Relaxed structures: amorphous Sb48Ge5Se47

A learned potential made each cell by melting and quenching, and DFT then relaxed it at 0 K.

A cell of the glass, with its volume free (5 Ge, 48 Sb and 47 Se atoms), relaxed in r2SCAN+rVV10:
100
Lattice="14.5297 0 0 0 14.5297 0 0 0 14.5297" pbc="T T T"
Sb 12.36 8.587 0.018
Sb 8.567 11.342 0.025
Se 1.253 4.445 0.119
Se 3.731 1.413 0.263
Se 10.965 13.401 0.365
Se 11.149 6.019 0.463
Ge 1.552 6.777 0.606
Se 6.627 9.498 0.556
Se 3.729 7.393 1.273
Sb 6.955 2.543 1.437
Se 6.878 5.759 1.44
Sb 12.961 12.558 1.83
Se 14.288 0.443 1.932
Sb 9.787 2.761 1.975
Se 6.69 14.453 1.977
Sb 13.247 4.819 2.288
Se 11.569 9.809 2.29
Sb 9.411 5.645 2.531
Se 0.088 7.071 2.474
Sb 9.027 9.295 2.819
Sb 2.219 12.791 2.763
Sb 2.466 2.681 2.925
Se 4.344 11.271 2.856
Sb 9.417 14.035 2.917
Se 4.223 4.493 3.796
Sb 8.018 11.734 4.029
Se 11.783 13.287 4.123
Sb 13.269 1.154 4.203
Sb 6.223 2.829 4.249
Se 0.366 3.488 4.243
Se 11.75 5.351 4.312
Se 6.088 8.282 4.254
Sb 3.633 9.289 4.374
Sb 3.222 0.352 4.554
Sb 10.277 2.974 4.902
Se 8.084 4.55 5.016
Se 8.486 0.673 5.188
Se 9.563 8.247 5.223
Sb 1.004 12.005 5.323
Sb 12.776 10.822 6.05
Sb 0.805 0.248 6.114
Se 13.226 8.285 6.125
Ge 7.396 8.627 6.222
Sb 1.179 6.055 6.38
Sb 9.608 11.44 6.437
Sb 3.834 6.938 6.838
Sb 3.098 10.717 6.867
Sb 5.27 12.612 6.948
Sb 5.015 4.322 7.136
Se 2.933 2.761 7.23
Se 11.881 0.541 7.309
Sb 9.488 14.17 7.404
Se 12.22 4.21 7.599
Se 7.202 6.704 7.653
Se 6.529 1.29 8.024
Sb 0.539 8.329 8.015
Sb 7.257 10.675 7.96
Se 13.31 11.454 8.433
Sb 10.626 8.21 8.55
Sb 1.203 4.233 8.572
Ge 11.305 2.334 9.019
Se 1.945 13.745 9.116
Ge 11.986 5.986 9.158
Se 3.528 7.785 9.284
Sb 4.527 1.327 9.7
Se 5.221 4.432 9.744
Sb 4.451 12.915 9.75
Sb 8.197 7.53 9.946
Se 14.076 6.814 10.004
Sb 8.101 0.968 10.16
Se 13.366 1.491 10.245
Sb 8.73 4.63 10.398
Sb 3 5.549 10.473
Se 10.617 11.814 10.506
Sb 12.173 9.68 10.586
Sb 0.37 12.624 10.797
Se 7.266 12.935 10.808
Se 1.772 10.469 11.082
Se 11.204 5.008 11.229
Se 1.987 2.392 11.604
Sb 8.604 10.748 11.696
Se 6.147 1.646 11.805
Sb 14.071 3.497 11.766
Se 5.583 7.028 12.417
Sb 12.071 0.199 12.613
Se 9.729 1.261 12.649
Se 10.578 8.613 12.564
Sb 3.5 14.327 12.707
Se 7.954 4.411 12.847
Se 0.908 7.803 13.122
Se 1.112 13.477 13.301
Sb 3.421 3.629 13.408
Sb 1.289 10.445 13.633
Se 13.294 11.032 13.559
Sb 4.432 8.901 13.749
Ge 10.48 3.538 13.751
Se 13.093 2.301 13.894
Sb 7.785 6.934 13.866
Sb 7.024 13.732 13.9
Se 4.778 12.436 13.956

A cell of the glass, with its volume free (5 Ge, 48 Sb and 47 Se atoms), relaxed in r2SCAN+rVV10:
100
Lattice="14.5185 0 0 0 14.5185 0 0 0 14.5185" pbc="T T T"
Se 11.246 6.332 0.267
Se 2.763 2.253 0.524
Se 13.668 3.44 0.646
Sb 12.225 12.057 0.567
Se 6.851 1.613 0.808
Sb 13.806 6.393 0.838
Sb 1.701 10.423 0.817
Ge 7.806 7.118 0.896
Sb 12.857 0.75 1.001
Se 10.341 1.296 1.108
Ge 6.413 3.921 1.108
Sb 9.861 8.813 1.147
Se 2.42 8.003 1.292
Sb 2.574 14.257 1.327
Sb 5.93 10.218 1.413
Sb 13.473 9.611 1.473
Se 8.472 4.968 1.668
Sb 9.637 12.95 1.789
Se 6.067 7.802 2.402
Se 8.427 10.601 2.563
Se 5.014 4.1 3.04
Se 4.237 11.285 3.15
Sb 1.809 5.195 3.326
Se 0.308 12.349 3.408
Sb 11.771 3.875 3.512
Sb 13.602 6.111 3.722
Sb 13.064 1.252 3.847
Sb 5.034 1.586 3.867
Se 1.061 1.414 3.961
Sb 1.955 7.924 4.3
Sb 11.457 11.795 4.308
Sb 13.842 10.106 4.352
Se 9.154 0.167 4.597
Sb 7.71 2.367 4.616
Se 10.418 6.989 5.106
Sb 1.924 13.378 5.195
Sb 4.071 9.762 5.275
Sb 7.879 6.472 5.716
Sb 7.264 9.351 5.745
Se 1.654 4.235 5.796
Se 5.794 13.264 5.855
Se 11.213 3.369 6.029
Ge 8.17 13.134 6.144
Sb 12.092 13.956 6.173
Sb 4.4 3.063 6.337
Sb 9.624 10.856 6.358
Se 2.133 10.95 6.584
Se 4.594 6.78 6.935
Ge 10.867 5.537 6.982
Sb 1.975 6.548 6.975
Se 0.095 14.119 7.013
Se 7.038 2.395 7.113
Se 3.178 1.015 7.442
Se 13.008 6.013 7.951
Sb 12.676 8.593 8.089
Se 6.604 9.946 8.194
Sb 5.458 14.478 8.19
Se 11.979 11.911 8.323
Se 8.62 13.9 8.375
Sb 8.769 6.245 8.521
Sb 0.007 11.954 8.82
Se 10.673 2.715 9
Se 0.144 2.738 9.436
Sb 8.459 11.457 9.445
Se 3.667 4.046 9.504
Sb 5.038 6.267 9.47
Se 10.542 8.888 9.469
Se 4.318 12.407 9.532
Sb 8.336 3.602 9.841
Se 14.348 9.009 10.033
Sb 11.748 14.262 10.004
Sb 1.315 5.065 10.133
Se 3.247 7.942 10.206
Ge 12.553 3.098 10.473
Se 14.087 13.393 10.933
Se 6.773 0.422 11.238
Se 2.902 1.088 11.247
Sb 6.265 12.328 11.276
Se 10.035 13.201 11.631
Se 12.689 5.048 11.727
Sb 10.63 7.453 11.706
Sb 2.481 13.068 11.966
Se 12.192 1.457 12.158
Se 8.731 4.107 12.356
Sb 13.285 8.388 12.411
Sb 11.882 10.964 12.404
Se 1.846 4.689 12.676
Se 1.823 10.006 12.702
Sb 6.98 6.647 12.862
Sb 3.243 7.813 12.939
Sb 1.095 2.22 12.982
Sb 9.326 9.777 12.999
Sb 4.928 1.401 13.127
Se 5.573 8.993 13.059
Sb 8.797 0.688 13.174
Sb 11.314 3.848 13.687
Se 5.195 5.011 13.845
Sb 4.558 13.174 14.016
Se 0.8 13.566 14.047
Se 7.942 12.982 14.296

A cell of the glass, with its volume free (5 Ge, 48 Sb and 47 Se atoms), relaxed in r2SCAN+rVV10:
100
Lattice="14.4875 0 0 0 14.4875 0 0 0 14.4875" pbc="T T T"
Se 3.298 2.912 0.001
Sb 2.761 10.642 0.104
Sb 0.1 4.829 0.242
Sb 11.793 5.709 0.16
Sb 13.68 13.07 0.528
Sb 0.765 7.583 0.809
Sb 4.805 8.686 0.889
Sb 11.659 9.571 0.886
Se 6.85 1.362 1.183
Sb 8.273 12.475 1.195
Se 1.667 13.775 1.276
Se 10.566 3.72 1.405
Ge 4.645 5.126 1.828
Sb 12.827 1.062 1.851
Sb 8.096 5.49 2.038
Se 13.7 10.877 2.149
Se 3.01 7.155 2.196
Sb 1.165 1.748 2.315
Se 9.97 14.031 2.491
Se 8.215 10.297 2.629
Sb 7.272 2.923 3.234
Se 6.273 13.434 3.164
Sb 4.402 2.771 3.308
Se 6.076 6.544 3.288
Se 13.052 6.699 3.731
Se 4.484 10.194 3.662
Sb 10.923 8.162 4.065
Ge 6.558 11.274 4.086
Sb 11.982 10.891 4.232
Sb 12.031 4.112 4.278
Se 1.341 4.593 4.417
Sb 12.427 14.335 4.443
Sb 8.423 0.218 4.493
Se 1.453 12.748 4.672
Se 9.699 5.131 4.883
Se 1.274 9.363 4.929
Sb 0.699 0.677 4.961
Se 10.815 1.644 5.362
Sb 3.479 3.895 5.759
Se 7.69 8.841 6.022
Sb 3.429 10.212 6.05
Se 9.318 12.535 6.078
Sb 0.102 6.146 6.239
Sb 14.204 11.061 6.194
Se 4.051 7.582 6.635
Sb 7.12 11.328 6.695
Se 6.33 1.255 6.849
Se 12.781 4.295 6.807
Se 7.087 4.935 6.802
Sb 4.199 14.163 6.804
Sb 10.408 8.977 6.85
Sb 2.167 1.731 7.187
Sb 9.754 4.418 7.403
Se 13.182 8.753 7.44
Se 12.254 14.251 7.993
Sb 6.276 7.695 8.224
Sb 5.586 3.555 8.391
Se 1.437 5.137 8.416
Sb 8.678 0.998 8.584
Sb 11.27 11.927 8.588
Sb 9.578 6.978 8.765
Se 1.761 10.709 8.8
Sb 2.835 7.197 9.068
Se 4.022 13.487 9.299
Se 5.146 9.754 9.544
Ge 1.54 13.228 9.474
Se 7.454 13.41 9.469
Se 13.542 2.668 9.616
Sb 14.298 9.285 9.744
Se 8.775 9.967 9.949
Se 4.886 5.889 9.989
Se 7.556 2.966 10.093
Se 11.645 7.193 10.345
Sb 12.86 0.339 10.453
Se 12.867 11.308 10.621
Se 2.527 2.066 10.704
Se 10.252 0.859 10.945
Sb 9.468 12.541 10.858
Ge 0.48 3.011 11.482
Sb 6.788 8.934 11.49
Sb 10.799 9.241 11.817
Sb 6.09 1.068 11.938
Se 1.474 12.707 11.931
Sb 8.658 5.795 12.023
Sb 11.145 4.322 12.184
Se 0.572 5.272 12.196
Sb 4.365 3.447 12.263
Sb 4.201 11.773 12.352
Sb 1.993 8.505 12.83
Se 4.358 7.405 13.093
Se 6.72 10.917 13.097
Se 14.079 1.695 13.242
Sb 2.253 0.521 13.298
Se 13.105 8.749 13.392
Se 9.144 7.906 13.492
Ge 7.647 2.429 13.711
Sb 10.32 2.064 13.762
Se 4.812 13.901 13.802
Sb 6.722 4.922 13.994
Se 10.577 11.629 14.251

A cell of the glass, with its volume free (5 Ge, 48 Sb and 47 Se atoms), relaxed in r2SCAN+rVV10:
100
Lattice="14.5446 0 0 0 14.5446 0 0 0 14.5446" pbc="T T T"
Se 11.714 14.521 0.034
Se 7.019 8.751 0.131
Sb 1.034 10.274 0.222
Sb 5.948 4.609 0.423
Se 13.525 3.621 0.514
Sb 0.978 0.068 0.769
Sb 10.926 3.377 0.822
Se 1.954 5.549 0.752
Se 5.02 12.626 0.793
Ge 4.121 6.512 1.082
Sb 4.265 1.833 1.231
Se 7.882 0.622 1.605
Se 10.651 5.833 1.719
Sb 13.915 8.398 1.674
Sb 14.085 12.278 1.674
Sb 11.058 9.169 1.877
Sb 6.954 12.707 2.445
Sb 14.453 2.157 2.517
Sb 2.393 3.67 2.579
Se 7.339 4.403 2.625
Sb 3.485 13.951 2.639
Sb 10.299 0.015 2.824
Se 2.983 10.148 3.213
Se 10.365 11.323 3.175
Sb 6.387 2.105 3.285
Se 10.87 2.517 3.258
Se 4.496 6.784 3.455
Sb 1.189 11.86 4.074
Sb 11.203 5.528 4.321
Sb 2.255 7.867 4.265
Se 13.703 5.496 4.389
Sb 8.233 7.351 4.447
Se 10.819 8.189 4.405
Se 7.005 9.646 4.385
Se 5.489 13.651 4.38
Se 12.901 13.931 4.422
Se 2.051 1.152 4.567
Ge 11.896 11.758 4.954
Se 9.023 13.842 5.007
Sb 13.8 9.891 5.103
Sb 4.245 3.744 5.366
Se 2.08 4.994 6.144
Sb 7.868 1.508 6.361
Sb 14.502 3.467 6.417
Se 10.472 2.303 6.522
Se 5.723 7.275 6.497
Sb 8.356 10.319 6.473
Sb 4.119 10.996 6.516
Sb 2.649 0.3 6.902
Sb 12.775 0.06 6.994
Se 7.701 4.246 6.986
Se 4.785 1.869 7.124
Sb 3.303 8.243 7.08
Sb 10.657 12.537 7.238
Sb 8.392 7.597 7.459
Ge 14.024 10.738 7.623
Sb 5.31 5.008 7.718
Se 10.951 6.447 7.77
Se 0.18 13.019 7.812
Se 6.376 11.362 7.868
Se 1.17 1.848 8.337
Sb 14.095 5.501 8.512
Se 1.069 9.373 8.766
Se 11.914 10.678 8.755
Ge 10.058 2.542 8.861
Se 8.341 0.82 9.07
Sb 2.926 11.459 9.168
Se 4.686 13.869 9.389
Sb 9.081 4.951 9.489
Se 2.004 5.165 9.508
Sb 5.177 9.774 10.015
Se 11.925 1.721 10.094
Sb 11.355 7.867 10.107
Se 8.939 8.571 10.296
Sb 6.171 2.046 10.475
Sb 1.68 14.319 10.718
Sb 13.145 3.927 10.76
Se 11.048 5.342 11.422
Sb 5.848 6.327 11.391
Se 7.892 3.605 11.65
Ge 5.019 13.268 11.628
Sb 9.941 11.83 11.673
Se 13.898 13.499 11.668
Se 6.283 11.254 11.812
Sb 1.828 4.546 11.984
Se 4.45 4.197 12.12
Se 14.525 7.7 12.073
Se 3.931 8.042 12.083
Sb 14.433 10.36 12.104
Se 2.068 1.886 12.335
Se 6.256 0.525 12.578
Se 2.892 12.878 12.603
Sb 9.742 14.47 12.869
Se 10.948 8.412 13.09
Sb 13.781 1.085 13.244
Sb 11.929 10.803 13.481
Sb 7.694 6.476 13.634
Se 8.641 12.368 13.889
Sb 12.961 6.882 13.953
Sb 4.448 8.985 14.527

A cell of the glass, with its volume free (5 Ge, 48 Sb and 47 Se atoms), relaxed in r2SCAN+rVV10:
100
Lattice="14.5198 0 0 0 14.5198 0 0 0 14.5198" pbc="T T T"
Se 11.075 7.33 0.034
Se 7.882 11.7 0.107
Sb 12.438 1.368 0.239
Se 13.579 10.04 0.346
Sb 5.62 3.051 0.693
Sb 11.014 10.213 0.683
Se 7.666 8.225 1.129
Se 8.665 0.961 1.201
Se 11.395 12.907 1.205
Se 1.048 5.008 1.417
Se 3.566 8.723 1.357
Sb 9.018 5.713 1.48
Sb 1.742 1.805 1.585
Se 11.399 3.467 1.589
Sb 6.116 0.437 1.855
Sb 5.32 6.879 1.951
Sb 1.703 12.055 2.059
Se 3.127 14.181 2.548
Sb 13.883 0.508 2.63
Se 7.129 4.136 2.619
Sb 13.517 6.136 2.688
Se 5.871 11.355 2.981
Ge 7.276 9.41 3.2
Se 3.388 2.83 3.347
Sb 2.831 5.378 3.277
Sb 9.717 14.222 3.365
Sb 11.445 9.357 3.47
Sb 3.576 10.17 3.505
Se 0.468 8.055 3.672
Sb 11.586 1.974 3.8
Se 9.974 6.342 3.825
Sb 13.087 11.829 3.859
Se 9.143 10.414 4.293
Se 5.995 7.749 4.353
Se 13.633 4.396 4.624
Sb 9.201 4.045 4.925
Se 7.974 0.991 5.066
Sb 0.992 0.422 5.628
Sb 1.389 4.905 5.726
Se 11.472 12.845 5.682
Se 4.049 12.964 5.818
Sb 0.388 10.798 5.916
Sb 4.741 1.78 6.068
Se 4.917 4.408 6.16
Sb 0.614 7.633 6.332
Se 11.806 8.592 6.587
Sb 12.809 0.422 6.651
Sb 6.195 11.713 6.658
Sb 7.303 5.155 6.797
Sb 11.227 4.921 6.946
Se 3.083 8.112 6.917
Sb 9.161 8.258 7.09
Sb 8.108 13.895 7.076
Sb 1.919 12.817 7.372
Sb 2.18 2.385 7.482
Sb 12.825 10.563 7.921
Sb 10.435 2.37 8.011
Se 6.266 8.183 8.217
Sb 6.258 1.111 8.44
Se 13.783 5.046 8.587
Ge 2.414 9.731 8.696
Se 9.313 10.298 8.685
Se 9.801 6.288 8.778
Sb 7.927 3.402 9.056
Se 5.894 11.941 9.256
Se 2.955 5.489 9.406
Sb 13.509 14.156 9.359
Se 14.458 9.122 9.453
Ge 7.108 9.932 9.543
Se 1.972 1.467 10.021
Sb 12.885 6.851 10.112
Sb 12.427 2.313 10.158
Sb 10.854 13.314 10.164
Sb 6.696 6.713 10.57
Sb 1.31 4.103 10.858
Se 3.355 9.138 10.87
Se 2.939 12.576 10.89
Sb 4.311 0.448 10.965
Ge 4.048 6.894 11.004
Se 5.165 3.352 11.459
Se 10.747 0.939 11.649
Se 7.111 9.045 11.74
Se 11.191 4.701 11.853
Se 11.334 11.386 11.932
Se 0.13 6.575 12.12
Se 7.04 0.053 12.331
Sb 9.795 6.955 12.338
Sb 13.879 11.137 12.507
Sb 7.346 2.765 12.838
Ge 2.012 13.268 12.916
Se 14.198 13.734 12.975
Sb 3.156 3.872 13.184
Se 7.575 5.839 13.199
Se 14.152 2.693 13.263
Se 3.622 6.418 13.308
Se 3.299 0.685 13.474
Sb 13.072 5.11 13.659
Sb 9.507 13.551 13.977
Sb 5.725 13.17 14.125
Se 2.542 11.359 14.218

A cell of the glass, with its volume free (5 Ge, 48 Sb and 47 Se atoms), relaxed in r2SCAN+rVV10:
100
Lattice="14.4834 0 0 0 14.4834 0 0 0 14.4834" pbc="T T T"
Se 0.374 7.989 0.175
Se 9.706 10.497 0.228
Sb 3.671 14.25 0.235
Sb 4.163 7.214 0.303
Sb 6.046 12.584 0.293
Se 7.965 3.926 0.364
Sb 11.267 6.6 0.727
Sb 9.688 14.018 0.757
Sb 12.152 11.009 1.016
Ge 14.24 4.432 1.521
Sb 5.177 1.823 1.595
Sb 10.352 2.176 1.598
Se 4.667 9.616 1.671
Se 3.035 3.427 1.94
Sb 8.977 7.657 2.199
Sb 0.224 1.839 2.338
Sb 8.244 10.793 2.483
Se 11.997 4.8 2.577
Se 12.319 0.706 2.702
Sb 1.686 10.405 2.657
Sb 7.229 13.527 2.777
Se 1.099 5.93 2.946
Sb 3.193 12.854 3.124
Se 12.952 8.518 3.358
Se 14.248 12.045 3.506
Se 4.782 6.258 3.67
Se 8.603 5.618 3.809
Ge 4.536 8.657 3.862
Se 10.132 11.179 4.187
Sb 13.433 6.216 4.438
Se 5.381 12.352 4.374
Sb 10.597 8.625 4.487
Sb 2.738 3.68 4.567
Se 4.13 1.422 4.7
Se 8.561 2.242 4.849
Se 0.242 2.77 4.779
Ge 6.78 6.577 4.953
Se 6.618 8.993 5.018
Se 2.552 9.219 5.004
Sb 1.22 13.569 5.076
Sb 11.089 2.664 5.191
Se 13.499 10.316 6.516
Sb 12.306 13.141 6.496
Se 11.024 4.913 6.652
Sb 7.994 0.706 6.989
Sb 5.192 1.622 7.08
Se 7.061 5.706 7.119
Se 0.031 6.324 7.235
Sb 1.278 11.58 7.192
Se 11.384 1.136 7.329
Sb 6.952 11.613 7.4
Se 4.485 10.881 7.644
Sb 4.688 4.761 7.668
Ge 13 4.605 7.941
Se 10.508 11.962 7.963
Sb 14.163 2.132 8.063
Sb 3.213 14.357 8.217
Se 1.999 3.49 8.363
Se 3.604 7.159 8.456
Se 14.065 13.234 8.489
Se 11.07 8.379 8.679
Se 7.46 9.356 8.719
Sb 8.531 3.011 8.772
Sb 12.641 10.563 8.994
Se 6.919 13.499 9.292
Sb 1.485 6.049 9.431
Sb 5.914 3.393 9.949
Sb 4.343 12.239 9.951
Se 0.115 8.518 10.212
Sb 10.709 14.324 10.17
Se 12.551 5.066 10.297
Sb 3.05 1.697 10.427
Ge 12.515 7.424 10.355
Se 8.678 6.529 10.491
Sb 5.321 9.083 10.526
Se 13.379 1.927 10.56
Se 1.942 11.337 10.706
Sb 9.182 9.082 10.796
Se 9.405 2.035 11.064
Sb 8.646 12.579 11.106
Sb 6.157 6.23 11.151
Sb 0.712 0.334 11.6
Se 11.717 12.597 11.983
Se 4.464 0.01 12.126
Sb 1.741 4.138 12.306
Se 11.532 8.081 12.437
Se 3.254 8.341 12.55
Se 6.975 9.492 12.671
Sb 3.164 10.968 12.957
Se 4.079 4.706 13.24
Sb 13.662 9.874 13.223
Sb 7.714 14.396 13.217
Sb 9.991 4.713 13.307
Sb 6.187 2.548 13.37
Se 1.124 1.945 13.625
Sb 14.04 5.749 13.648
Sb 6.939 7.093 13.842
Se 11.706 2.798 13.943
Sb 12.386 13.659 14.302
Se 1.113 11.573 14.405
